Relaxed point defects in HfTi5N5 (C2/m)

Each is one defect in a periodic cell, named by the atoms that it adds and removes. Nearby atoms may have rearranged, and its site needn't be the most stable one. Unless it was free, the lattice is the bulk crystal's, which may come from another functional.

Zn in place of one N atom (Hf8N39Ti40Zn), relaxed in r2SCAN:
88
Lattice="9.5902 0 -0.0013 1.9246 8.6274 -5.728 -1.9246 8.6274 5.728" pbc="T T T"
Ti 4.902 8.629 -4.947
N 9.563 8.629 -4.763
Ti 3.018 6.293 -3.842
N 7.676 6.462 -3.786
Ti 7.763 8.629 -3.831
N 7.676 10.796 -3.786
Ti 3.018 10.965 -3.842
Zn 2.907 8.629 -3.686
Ti 5.744 6.518 -2.865
Ti 5.744 10.74 -2.865
Ti 10.345 8.629 -2.784
N 8.629 4.322 -1.951
N 8.629 12.936 -1.951
Ti 3.75 4.31 -1.908
N 3.845 6.443 -1.925
Ti 8.522 6.455 -1.911
N 8.549 8.629 -1.915
N 3.845 10.815 -1.925
Ti 8.521 10.803 -1.911
Ti 3.75 12.948 -1.908
Ti 3.831 8.629 -1.666
N 6.752 2.166 -0.977
N 1.949 4.323 -0.982
N 6.728 6.47 -0.969
N 6.728 10.787 -0.969
N 1.949 12.935 -0.982
N 6.752 15.092 -0.977
Ti 1.964 2.154 -0.926
Ti 6.761 4.318 -0.917
Ti 1.963 6.492 -0.932
N 1.931 8.629 -0.933
Ti 6.755 8.629 -0.899
Ti 1.963 10.766 -0.932
Ti 6.76 12.94 -0.917
Ti 1.964 15.104 -0.926
N 0.008 2.179 -0.022
Hf 4.809 2.174 -0.008
N 4.803 4.313 -0.002
Hf 9.59 4.33 -0.015
Hf 4.802 6.45 0.019
N 9.582 6.476 0.006
Hf 9.581 8.629 0.016
Hf 4.802 10.808 0.019
N 9.582 10.782 0.006
N 4.803 12.945 -0.002
Hf 9.59 12.928 -0.015
N 0.008 15.079 -0.022
Hf 4.809 15.084 -0.008
N 4.802 8.629 0.088
Ti 7.65 2.153 0.931
Ti 2.847 4.332 0.903
Ti 7.625 6.472 0.918
Ti 7.625 10.786 0.918
Ti 2.847 12.926 0.903
Ti 7.65 15.106 0.931
N 2.875 2.181 0.959
N 7.652 4.318 0.97
N 2.852 6.473 0.975
Ti 2.815 8.629 0.977
N 7.643 8.629 0.983
N 2.852 10.786 0.975
N 7.652 12.94 0.97
N 2.875 15.077 0.96
Ti 5.855 4.309 1.912
N 0.967 4.375 1.941
Ti 1.054 6.465 1.911
N 0.954 8.629 1.945
Ti 5.837 8.629 1.917
Ti 1.054 10.793 1.911
N 0.968 12.883 1.941
Ti 5.855 12.949 1.912
N 5.757 6.462 1.956
N 5.757 10.796 1.956
Ti -0.943 8.629 2.848
Ti 8.627 4.322 2.859
Ti 3.835 6.463 2.866
Ti 3.836 10.795 2.866
Ti 8.627 12.936 2.859
N 6.69 8.629 3.745
Ti 6.623 6.449 3.808
N 1.922 6.471 3.775
Ti 1.837 8.629 3.79
N 1.922 10.787 3.775
Ti 6.623 10.809 3.808
N 0.024 8.629 4.71
Ti 4.818 8.629 4.807
Hf 7.62 8.629 5.597
N 2.918 8.629 5.679
